Relaxed surfaces of TiCr2 (Fd-3m)

Miller indices refer to the conventional cell with roughly a = 6.8 Å. A slab's termination, or an adsorbate's site, needn't be the most stable one. Unless it was free, the lattice is the bulk crystal's, which may come from another functional.

A (311) slab with Cl added as an adsorbate (1 Cl, 40 Cr and 20 Ti atoms), relaxed in RPBE with the first 33 atoms held:
61
Lattice="8.4634 0 0 2.8211 9.3566 0 0 0 25.1177" pbc="T T F"
Cr 5.048 4.851 6.293
Ti 7.804 1.502 6.974
Ti 9.182 6.132 6.977
Cr 6.869 4.301 7.105
Cr 2.068 1.692 7.169
Cr 3.553 6.57 7.242
Cr 4.332 9.163 7.154
Cr 2.846 4.241 7.261
Cr 8.435 8.923 7.328
Ti 4.963 2.412 7.509
Ti 6.333 6.93 7.508
Cr 9.138 3.618 8.133
Cr 10.648 8.29 8.137
Ti 3.537 0.206 8.983
Ti 4.925 4.891 9.033
Cr 6.363 0.65 9.18
Cr 2.825 2.975 9.196
Cr 7.06 2.989 9.22
Cr 7.749 5.302 9.232
Cr 8.465 7.636 9.188
Cr 4.239 7.653 9.208
Ti 0.706 1.067 9.491
Ti 2.115 5.745 9.477
Cr 4.953 2.335 10.296
Cr 6.353 7.008 10.294
Ti 9.166 3.615 11.029
Ti 10.573 8.3 11.041
Cr 2.823 1.698 11.284
Cr 7.048 1.691 11.311
Cr 3.526 4.04 11.309
Cr 4.23 6.383 11.334
Cr 8.468 6.39 11.307
Cr 4.937 8.719 11.309
Ti 6.354 4.467 11.588
Ti 7.769 9.136 11.567
Cr 0.695 1.062 12.326
Cr 2.117 5.741 12.348
Ti 4.938 2.337 13.131
Ti 6.353 7.032 13.125
Cr 2.804 0.408 13.382
Cr 7.045 0.429 13.394
Cr 7.763 2.768 13.392
Cr 4.24 5.119 13.419
Cr 8.469 5.12 13.406
Cr 9.173 7.437 13.417
Ti 2.109 3.184 13.59
Ti 3.503 7.867 13.648
Cr 6.351 4.485 14.492
Cr 7.729 9.16 14.471
Ti 0.699 1.074 15.102
Ti 2.124 5.659 15.189
Cr 3.443 1.548 15.421
Cr 8.529 3.743 15.379
Cr 4.208 3.815 15.369
Cr 5.006 6.318 15.423
Cr 5.606 8.381 15.421
Cr 9.886 8.534 15.44
Ti 6.345 1.896 15.633
Ti 7.702 6.672 15.649
Cr 2.147 3.035 16.308
Cl 9.639 6.946 17.234

A (311) slab with Cl added as an adsorbate (1 Cl, 40 Cr and 20 Ti atoms), relaxed in RPBE with the first 33 atoms held:
61
Lattice="8.4634 0 0 2.8211 9.3566 0 0 0 25.1177" pbc="T T F"
Cr 5.048 4.851 6.293
Ti 7.804 1.502 6.974
Ti 9.182 6.132 6.977
Cr 6.869 4.301 7.105
Cr 2.068 1.692 7.169
Cr 3.553 6.57 7.242
Cr 4.332 9.163 7.154
Cr 2.846 4.241 7.261
Cr 8.435 8.923 7.328
Ti 4.963 2.412 7.509
Ti 6.333 6.93 7.508
Cr 9.138 3.618 8.133
Cr 10.648 8.29 8.137
Ti 3.537 0.206 8.983
Ti 4.925 4.891 9.033
Cr 6.363 0.65 9.18
Cr 2.825 2.975 9.196
Cr 7.06 2.989 9.22
Cr 7.749 5.302 9.232
Cr 8.465 7.636 9.188
Cr 4.239 7.653 9.208
Ti 0.706 1.067 9.491
Ti 2.115 5.745 9.477
Cr 4.953 2.335 10.296
Cr 6.353 7.008 10.294
Ti 9.166 3.615 11.029
Ti 10.573 8.3 11.041
Cr 2.823 1.698 11.284
Cr 7.048 1.691 11.311
Cr 3.526 4.04 11.309
Cr 4.23 6.383 11.334
Cr 8.468 6.39 11.307
Cr 4.937 8.719 11.309
Ti 6.347 4.465 11.584
Ti 7.758 9.139 11.575
Cr 0.701 1.074 12.341
Cr 2.102 5.74 12.316
Ti 4.937 2.331 13.128
Ti 6.34 7.016 13.118
Cr 2.804 0.433 13.422
Cr 7.056 0.448 13.42
Cr 7.755 2.787 13.389
Cr 4.22 5.098 13.434
Cr 8.453 5.099 13.388
Cr 9.147 7.44 13.423
Ti 2.127 3.176 13.6
Ti 3.522 7.879 13.632
Cr 6.368 4.457 14.468
Cr 7.673 9.16 14.471
Ti 2.067 5.707 15.085
Ti 0.708 1.14 15.159
Cr 4.146 3.781 15.349
Cr 9.845 8.539 15.283
Cr 3.608 1.497 15.464
Cr 8.645 3.792 15.52
Cr 4.969 6.322 15.453
Cr 5.55 8.245 15.474
Ti 6.324 1.97 15.631
Ti 7.685 6.584 15.623
Cr 1.903 3.367 16.338
Cl 2.166 0.52 17.202

A (311) slab with Cl added as an adsorbate (1 Cl, 40 Cr and 20 Ti atoms), relaxed in RPBE with the first 33 atoms held:
61
Lattice="8.4634 0 0 2.8211 9.3566 0 0 0 25.1177" pbc="T T F"
Cr 5.048 4.851 6.293
Ti 7.804 1.502 6.974
Ti 9.182 6.132 6.977
Cr 6.869 4.301 7.105
Cr 2.068 1.692 7.169
Cr 3.553 6.57 7.242
Cr 4.332 9.163 7.154
Cr 2.846 4.241 7.261
Cr 8.435 8.923 7.328
Ti 4.963 2.412 7.509
Ti 6.333 6.93 7.508
Cr 9.138 3.618 8.133
Cr 10.648 8.29 8.137
Ti 3.537 0.206 8.983
Ti 4.925 4.891 9.033
Cr 6.363 0.65 9.18
Cr 2.825 2.975 9.196
Cr 7.06 2.989 9.22
Cr 7.749 5.302 9.232
Cr 8.465 7.636 9.188
Cr 4.239 7.653 9.208
Ti 0.706 1.067 9.491
Ti 2.115 5.745 9.477
Cr 4.953 2.335 10.296
Cr 6.353 7.008 10.294
Ti 9.166 3.615 11.029
Ti 10.573 8.3 11.041
Cr 2.823 1.698 11.284
Cr 7.048 1.691 11.311
Cr 3.526 4.04 11.309
Cr 4.23 6.383 11.334
Cr 8.468 6.39 11.307
Cr 4.937 8.719 11.309
Ti 6.351 4.457 11.589
Ti 7.77 9.144 11.566
Cr 2.117 5.749 12.324
Cr 0.698 1.067 12.35
Ti 4.928 2.329 13.134
Ti 6.354 7.011 13.123
Cr 2.802 0.413 13.387
Cr 7.05 0.428 13.418
Cr 7.743 2.755 13.408
Cr 4.239 5.123 13.408
Cr 8.475 5.103 13.391
Cr 9.169 7.439 13.392
Ti 2.11 3.2 13.589
Ti 3.515 7.882 13.651
Cr 6.34 4.468 14.496
Cr 7.719 9.126 14.466
Ti 2.125 5.731 15.109
Ti 0.743 1.132 15.191
Cr 3.489 1.505 15.353
Cr 4.12 3.807 15.426
Cr 8.566 3.864 15.371
Cr 5.029 6.275 15.433
Cr 5.626 8.338 15.417
Cr 9.855 8.488 15.428
Ti 7.763 6.595 15.635
Ti 6.261 1.891 15.655
Cr 2.218 3.3 16.311
Cl 7.7 0.578 17.235

A (311) slab (40 Cr and 20 Ti atoms), relaxed in RPBE with the first 33 atoms held:
60
Lattice="8.4634 0 0 2.8211 9.3566 0 0 0 25.1177" pbc="T T F"
Cr 5.048 4.851 6.293
Ti 7.804 1.502 6.974
Ti 9.182 6.132 6.977
Cr 6.869 4.301 7.105
Cr 2.068 1.692 7.169
Cr 3.553 6.57 7.242
Cr 4.332 9.163 7.154
Cr 2.846 4.241 7.261
Cr 8.435 8.923 7.328
Ti 4.963 2.412 7.509
Ti 6.333 6.93 7.508
Cr 9.138 3.618 8.133
Cr 10.648 8.29 8.137
Ti 3.537 0.206 8.983
Ti 4.925 4.891 9.033
Cr 6.363 0.65 9.18
Cr 2.825 2.975 9.196
Cr 7.06 2.989 9.22
Cr 7.749 5.302 9.232
Cr 8.465 7.636 9.188
Cr 4.239 7.653 9.208
Ti 0.706 1.067 9.491
Ti 2.115 5.745 9.477
Cr 4.953 2.335 10.296
Cr 6.353 7.008 10.294
Ti 9.166 3.615 11.029
Ti 10.573 8.3 11.041
Cr 2.823 1.698 11.284
Cr 7.048 1.691 11.311
Cr 3.526 4.04 11.309
Cr 4.23 6.383 11.334
Cr 8.468 6.39 11.307
Cr 4.937 8.719 11.309
Ti 6.35 4.465 11.585
Ti 7.766 9.14 11.576
Cr 0.697 1.07 12.328
Cr 2.102 5.746 12.324
Ti 4.937 2.34 13.136
Ti 6.345 7.018 13.126
Cr 2.808 0.422 13.395
Cr 7.044 0.444 13.443
Cr 7.764 2.771 13.379
Cr 4.229 5.118 13.414
Cr 8.461 5.096 13.385
Cr 9.152 7.429 13.443
Ti 2.12 3.191 13.582
Ti 3.52 7.874 13.642
Cr 6.366 4.468 14.486
Cr 7.682 9.153 14.478
Ti 0.737 1.139 15.118
Ti 2.095 5.65 15.122
Cr 9.886 8.5 15.287
Cr 3.472 1.543 15.409
Cr 4.202 3.836 15.375
Cr 8.579 3.786 15.434
Cr 4.982 6.343 15.434
Cr 5.601 8.322 15.458
Ti 6.328 1.957 15.644
Ti 7.698 6.569 15.647
Cr 2.119 3.159 16.33

A (311) slab with OH added as an adsorbate (40 Cr, 1 H, 1 O and 20 Ti atoms), relaxed in RPBE with the first 33 atoms held:
62
Lattice="8.4634 0 0 2.8211 9.3566 0 0 0 25.1177" pbc="T T F"
Cr 5.048 4.851 6.293
Ti 7.804 1.502 6.974
Ti 9.182 6.132 6.977
Cr 6.869 4.301 7.105
Cr 2.068 1.692 7.169
Cr 3.553 6.57 7.242
Cr 4.332 9.163 7.154
Cr 2.846 4.241 7.261
Cr 8.435 8.923 7.328
Ti 4.963 2.412 7.509
Ti 6.333 6.93 7.508
Cr 9.138 3.618 8.133
Cr 10.648 8.29 8.137
Ti 3.537 0.206 8.983
Ti 4.925 4.891 9.033
Cr 6.363 0.65 9.18
Cr 2.825 2.975 9.196
Cr 7.06 2.989 9.22
Cr 7.749 5.302 9.232
Cr 8.465 7.636 9.188
Cr 4.239 7.653 9.208
Ti 0.706 1.067 9.491
Ti 2.115 5.745 9.477
Cr 4.953 2.335 10.296
Cr 6.353 7.008 10.294
Ti 9.166 3.615 11.029
Ti 10.573 8.3 11.041
Cr 2.823 1.698 11.284
Cr 7.048 1.691 11.311
Cr 3.526 4.04 11.309
Cr 4.23 6.383 11.334
Cr 8.468 6.39 11.307
Cr 4.937 8.719 11.309
Ti 6.352 4.46 11.593
Ti 7.766 9.142 11.567
Cr 0.705 1.067 12.347
Cr 2.115 5.748 12.32
Ti 4.936 2.328 13.146
Ti 6.354 7.014 13.121
Cr 2.81 0.427 13.406
Cr 7.05 0.428 13.387
Cr 7.758 2.755 13.414
Cr 4.24 5.111 13.43
Cr 8.464 5.099 13.397
Cr 9.168 7.438 13.391
Ti 2.126 3.198 13.594
Ti 3.505 7.886 13.645
Cr 6.376 4.461 14.504
Cr 7.718 9.133 14.469
Ti 2.098 5.734 15.092
Ti 0.701 1.145 15.203
Cr 3.487 1.506 15.352
Cr 4.2 3.838 15.373
Cr 5.578 8.271 15.445
Cr 9.889 8.471 15.418
Cr 8.656 3.83 15.475
Cr 5.005 6.406 15.457
Ti 6.311 1.864 15.647
Ti 7.775 6.612 15.629
Cr 2.044 3.285 16.296
O 7.673 0.603 16.679
H 7.908 0.489 17.616

A (311) slab with OH added as an adsorbate (40 Cr, 1 H, 1 O and 20 Ti atoms), relaxed in RPBE with the first 33 atoms held:
62
Lattice="8.4634 0 0 2.8211 9.3566 0 0 0 25.1177" pbc="T T F"
Cr 5.048 4.851 6.293
Ti 7.804 1.502 6.974
Ti 9.182 6.132 6.977
Cr 6.869 4.301 7.105
Cr 2.068 1.692 7.169
Cr 3.553 6.57 7.242
Cr 4.332 9.163 7.154
Cr 2.846 4.241 7.261
Cr 8.435 8.923 7.328
Ti 4.963 2.412 7.509
Ti 6.333 6.93 7.508
Cr 9.138 3.618 8.133
Cr 10.648 8.29 8.137
Ti 3.537 0.206 8.983
Ti 4.925 4.891 9.033
Cr 6.363 0.65 9.18
Cr 2.825 2.975 9.196
Cr 7.06 2.989 9.22
Cr 7.749 5.302 9.232
Cr 8.465 7.636 9.188
Cr 4.239 7.653 9.208
Ti 0.706 1.067 9.491
Ti 2.115 5.745 9.477
Cr 4.953 2.335 10.296
Cr 6.353 7.008 10.294
Ti 9.166 3.615 11.029
Ti 10.573 8.3 11.041
Cr 2.823 1.698 11.284
Cr 7.048 1.691 11.311
Cr 3.526 4.04 11.309
Cr 4.23 6.383 11.334
Cr 8.468 6.39 11.307
Cr 4.937 8.719 11.309
Ti 6.346 4.461 11.585
Ti 7.761 9.141 11.577
Cr 0.702 1.073 12.347
Cr 2.106 5.74 12.315
Ti 4.931 2.329 13.139
Ti 6.341 7.013 13.115
Cr 2.802 0.428 13.404
Cr 7.059 0.452 13.422
Cr 7.757 2.779 13.4
Cr 4.222 5.104 13.421
Cr 8.458 5.107 13.382
Cr 9.145 7.447 13.419
Ti 2.126 3.172 13.606
Ti 3.526 7.881 13.626
Cr 6.348 4.452 14.478
Cr 7.673 9.162 14.474
Ti 2.081 5.725 15.076
Ti 0.742 1.129 15.221
Cr 9.829 8.563 15.287
Cr 4.105 3.774 15.4
Cr 8.614 3.808 15.449
Cr 4.972 6.288 15.449
Cr 3.563 1.463 15.479
Cr 5.544 8.241 15.461
Ti 6.312 1.966 15.647
Ti 7.689 6.573 15.619
Cr 2.044 3.521 16.319
O 2.141 0.399 16.669
H 2.054 0.4 17.635

A (311) slab (40 Cr and 20 Ti atoms), relaxed in RPBE with the first 33 atoms held:
60
Lattice="8.4634 0 0 2.8211 9.3566 0 0 0 25.1177" pbc="T T F"
Cr 5.048 4.851 6.293
Ti 7.804 1.502 6.974
Ti 9.182 6.132 6.977
Cr 6.869 4.301 7.105
Cr 2.068 1.692 7.169
Cr 3.553 6.57 7.242
Cr 4.332 9.163 7.154
Cr 2.846 4.241 7.261
Cr 8.435 8.923 7.328
Ti 4.963 2.412 7.509
Ti 6.333 6.93 7.508
Cr 9.138 3.618 8.133
Cr 10.648 8.29 8.137
Ti 3.537 0.206 8.983
Ti 4.925 4.891 9.033
Cr 6.363 0.65 9.18
Cr 2.825 2.975 9.196
Cr 7.06 2.989 9.22
Cr 7.749 5.302 9.232
Cr 8.465 7.636 9.188
Cr 4.239 7.653 9.208
Ti 0.706 1.067 9.491
Ti 2.115 5.745 9.477
Cr 4.953 2.335 10.296
Cr 6.353 7.008 10.294
Ti 9.166 3.615 11.029
Ti 10.573 8.3 11.041
Cr 2.823 1.698 11.284
Cr 7.048 1.691 11.311
Cr 3.526 4.04 11.309
Cr 4.23 6.383 11.334
Cr 8.468 6.39 11.307
Cr 4.937 8.719 11.309
Ti 6.351 4.466 11.589
Ti 7.764 9.138 11.577
Cr 0.698 1.073 12.324
Cr 2.1 5.746 12.322
Ti 4.936 2.337 13.139
Ti 6.347 7.015 13.125
Cr 2.81 0.428 13.406
Cr 7.049 0.444 13.429
Cr 7.766 2.779 13.388
Cr 4.227 5.107 13.421
Cr 8.457 5.092 13.398
Cr 9.152 7.431 13.437
Ti 2.127 3.19 13.584
Ti 3.516 7.875 13.635
Cr 6.377 4.463 14.484
Cr 7.687 9.149 14.479
Ti 0.718 1.148 15.11
Ti 2.092 5.669 15.11
Cr 9.898 8.515 15.291
Cr 3.499 1.514 15.375
Cr 4.205 3.84 15.359
Cr 4.988 6.38 15.447
Cr 8.649 3.779 15.512
Cr 5.549 8.279 15.463
Ti 6.331 1.951 15.641
Ti 7.711 6.579 15.644
Cr 2.005 3.227 16.326
